Relaxed surfaces of SiBeSc7Pd39Sn8 (Imm2)

Miller indices refer to the conventional cell with roughly a = 11.4 Å, b = 14.6 Å, c = 11.4 Å. A slab's termination, or an adsorbate's site, needn't be the most stable one. Unless it was free, the lattice is the bulk crystal's, which may come from another functional.

A (010) slab (2 Be, 78 Pd, 14 Sc, 2 Si and 16 Sn atoms), relaxed in r2SCAN:
112
Lattice="11.407 0 0 0 11.4549 0 0 0 29.6634" pbc="T T F"
Sn 2.756 0 7.564
Sn 2.843 5.727 7.69
Sn 5.895 3.055 7.752
Sn 5.895 8.4 7.752
Pd 4.272 1.448 9.129
Pd 4.272 10.007 9.129
Pd 1.362 1.49 9.233
Pd 1.362 9.965 9.233
Pd 7.197 1.366 9.26
Pd 9.989 1.442 9.317
Pd 1.324 4.234 9.262
Pd 1.324 7.221 9.262
Pd 9.989 10.013 9.317
Pd 7.197 10.089 9.26
Pd 4.307 4.329 9.414
Pd 4.307 7.126 9.414
Pd 9.866 4.362 9.549
Pd 9.866 7.093 9.549
Pd 7.109 4.418 9.761
Pd 7.109 7.037 9.761
Pd 2.856 0 11.133
Sc 11.39 0 11.137
Be 8.676 5.727 11.142
Sc 5.675 0 11.18
Pd 8.556 0 11.23
Pd 5.642 2.655 11.197
Sc 8.602 2.707 11.209
Pd 0.006 2.842 11.227
Sc 2.791 2.809 11.168
Sc 0.068 5.727 11.227
Pd 2.723 5.727 11.189
Si 5.466 5.727 11.152
Pd 0.006 8.613 11.227
Sc 2.791 8.646 11.168
Sc 8.602 8.748 11.209
Pd 5.642 8.8 11.197
Pd 7.109 4.371 12.767
Pd 7.109 7.084 12.767
Pd 4.321 4.325 12.941
Pd 4.321 7.129 12.941
Pd 1.411 1.401 13.139
Pd 9.946 4.303 13.083
Pd 9.946 7.151 13.083
Pd 1.411 10.054 13.139
Pd 4.219 1.405 13.198
Pd 7.141 1.415 13.192
Pd 9.999 1.418 13.192
Pd 1.399 4.257 13.186
Pd 1.399 7.198 13.186
Pd 7.141 10.04 13.192
Pd 9.999 10.037 13.192
Pd 4.219 10.05 13.198
Sn 5.715 2.945 14.743
Sn 2.912 5.727 14.741
Sn 8.431 5.727 14.709
Sn 5.715 8.51 14.743
Sn 8.616 0 14.922
Sn 0.012 2.782 14.92
Sn 0.012 8.673 14.92
Sn 2.727 0 14.954
Pd 7.102 1.47 16.478
Pd 1.437 4.313 16.472
Pd 4.296 4.31 16.472
Pd 7.114 4.326 16.525
Pd 9.922 4.323 16.466
Pd 1.437 7.142 16.472
Pd 4.296 7.145 16.472
Pd 7.114 7.129 16.525
Pd 9.922 7.132 16.466
Pd 7.102 9.984 16.478
Pd 4.242 1.424 16.58
Pd 4.242 10.031 16.58
Pd 10.025 1.402 16.722
Pd 10.025 10.053 16.722
Pd 1.405 1.357 16.897
Pd 1.405 10.098 16.897
Sc 5.771 0 18.437
Pd 5.71 2.885 18.436
Pd 2.853 5.727 18.433
Pd 5.71 8.57 18.436
Be 2.973 0 18.522
Pd 8.427 0 18.475
Si 11.169 0 18.512
Sc 8.494 2.918 18.495
Sc 2.899 3.02 18.455
Pd 11.346 3.072 18.467
Sc 5.687 5.727 18.526
Pd 8.559 5.727 18.53
Sc 11.378 5.727 18.483
Sc 2.899 8.435 18.455
Pd 11.346 8.383 18.467
Sc 8.494 8.536 18.495
Pd 1.406 1.31 19.902
Pd 1.406 10.145 19.902
Pd 4.162 1.365 20.114
Pd 4.162 10.09 20.114
Pd 10.011 1.399 20.249
Pd 10.011 10.056 20.249
Pd 4.285 4.286 20.347
Pd 4.285 7.169 20.347
Pd 7.027 1.493 20.401
Pd 7.066 4.237 20.431
Pd 1.493 4.362 20.403
Pd 1.493 7.093 20.403
Pd 7.066 7.218 20.431
Pd 7.027 9.962 20.401
Pd 9.976 4.28 20.534
Pd 9.976 7.175 20.534
Sn 0.191 2.673 21.911
Sn 0.191 8.782 21.911
Sn 8.546 0 21.973
Sn 8.459 5.727 22.099

A (101) slab (2 Be, 78 Pd, 14 Sc, 2 Si and 16 Sn atoms), relaxed in r2SCAN with the first 56 atoms held:
112
Lattice="10.8637 0 0 -1.164 10.8012 0 0 0 29.2324" pbc="T T F"
Pd 2.696 0.031 11.583
Pd 4.985 2.577 11.578
Sc 7.831 2.724 11.608
Pd -0.199 2.825 11.641
Pd 2.029 5.305 11.593
Sc 4.846 5.404 11.559
Pd 7.672 5.569 11.578
Pd 9.958 8.117 11.583
Pd 4.643 8.215 11.593
Pd 6.87 10.697 11.641
Sc 1.863 8.083 11.671
Sc 10.802 0.056 11.756
Pd 6.402 4.007 13.472
Pd 6.533 1.243 13.649
Pd 9.337 1.371 13.642
Pd 9.164 4.172 13.649
Pd 3.28 6.811 13.583
Sn 3.921 1.437 13.7
Pd 1.284 1.463 13.661
Sn 0.978 4.092 13.687
Pd 3.66 4.09 13.699
Pd 0.492 6.685 13.65
Pd 6.025 6.724 13.699
Sn 8.691 6.749 13.7
Sn 5.736 9.39 13.687
Pd 8.383 9.368 13.661
Pd 0.317 9.471 13.668
Pd 3.106 9.596 13.65
Si 4.725 5.513 15.533
Sc 7.929 2.636 15.602
Sc 10.836 0.025 15.665
Pd 2.753 0.126 15.672
Pd -0.218 2.811 15.671
Pd 5.241 2.96 15.705
Pd 7.319 5.273 15.705
Pd 2.177 5.422 15.684
Pd 4.542 8.055 15.684
Pd 9.869 8.051 15.672
Sc 1.767 8.169 15.679
Pd 6.881 10.717 15.671
Sn 3.915 1.527 17.603
Pd 3.808 4.247 17.624
Pd 5.885 6.561 17.624
Sn 8.601 6.745 17.603
Pd 6.574 1.4 17.67
Pd 9.344 1.364 17.684
Pd 1.263 1.464 17.665
Sn 0.969 4.088 17.651
Be 6.336 4.066 17.708
Pd 9.012 4.115 17.67
Pd 0.432 6.665 17.672
Sn 5.739 9.4 17.651
Pd 8.379 9.388 17.665
Pd 0.313 9.475 17.695
Pd 3.119 9.658 17.672
Pd 3.184 6.896 17.778
Pd 5.179 2.786 7.536
Pd 2.167 5.413 7.539
Pd 7.485 5.354 7.536
Pd 4.551 8.067 7.539
Pd 8.416 0.084 7.576
Pd 10.517 2.425 7.576
Sc 4.844 5.406 7.738
Sc 1.919 8.033 7.693
Sc 7.837 2.718 7.756
Pd -0.704 8.533 7.786
Pd 1.141 10.587 7.786
Si 10.767 0.087 8.013
Sn 3.862 1.331 9.401
Sn 0.887 4.033 9.436
Sn 8.79 6.819 9.401
Sn 5.785 9.488 9.436
Pd 6.511 1.249 9.555
Pd 3.519 3.939 9.571
Pd 9.155 4.194 9.555
Pd 0.563 6.742 9.581
Pd 3.353 6.745 9.626
Pd 6.16 6.88 9.571
Pd 3.057 9.519 9.581
Pd 1.204 1.373 9.697
Pd 9.294 1.41 9.745
Pd 6.342 4.061 9.652
Be 0.331 9.458 9.68
Pd 8.464 9.457 9.697
Pd 5.112 2.776 19.63
Pd 7.488 5.421 19.63
Sc 10.838 0.023 19.697
Pd 2.82 0.213 19.658
Pd -0.196 2.87 19.678
Pd 1.983 5.308 19.72
Pd 9.79 7.974 19.658
Sc 1.772 8.164 19.706
Pd 4.635 8.261 19.72
Pd 6.826 10.689 19.678
Sc 7.894 2.667 19.755
Sc 4.735 5.504 19.877
Pd 0.295 9.491 21.539
Pd 6.516 1.279 21.615
Pd 9.362 1.349 21.588
Pd 1.313 1.513 21.62
Pd 9.126 4.186 21.615
Pd 0.43 6.657 21.617
Pd 3.237 6.849 21.647
Pd 8.336 9.333 21.62
Pd 3.127 9.661 21.617
Pd 3.488 3.994 21.692
Pd 6.317 4.083 21.69
Pd 6.103 6.905 21.692
Sn 3.926 1.438 21.8
Sn 8.691 6.744 21.8
Sn 0.869 4.083 21.879
Sn 5.734 9.5 21.879
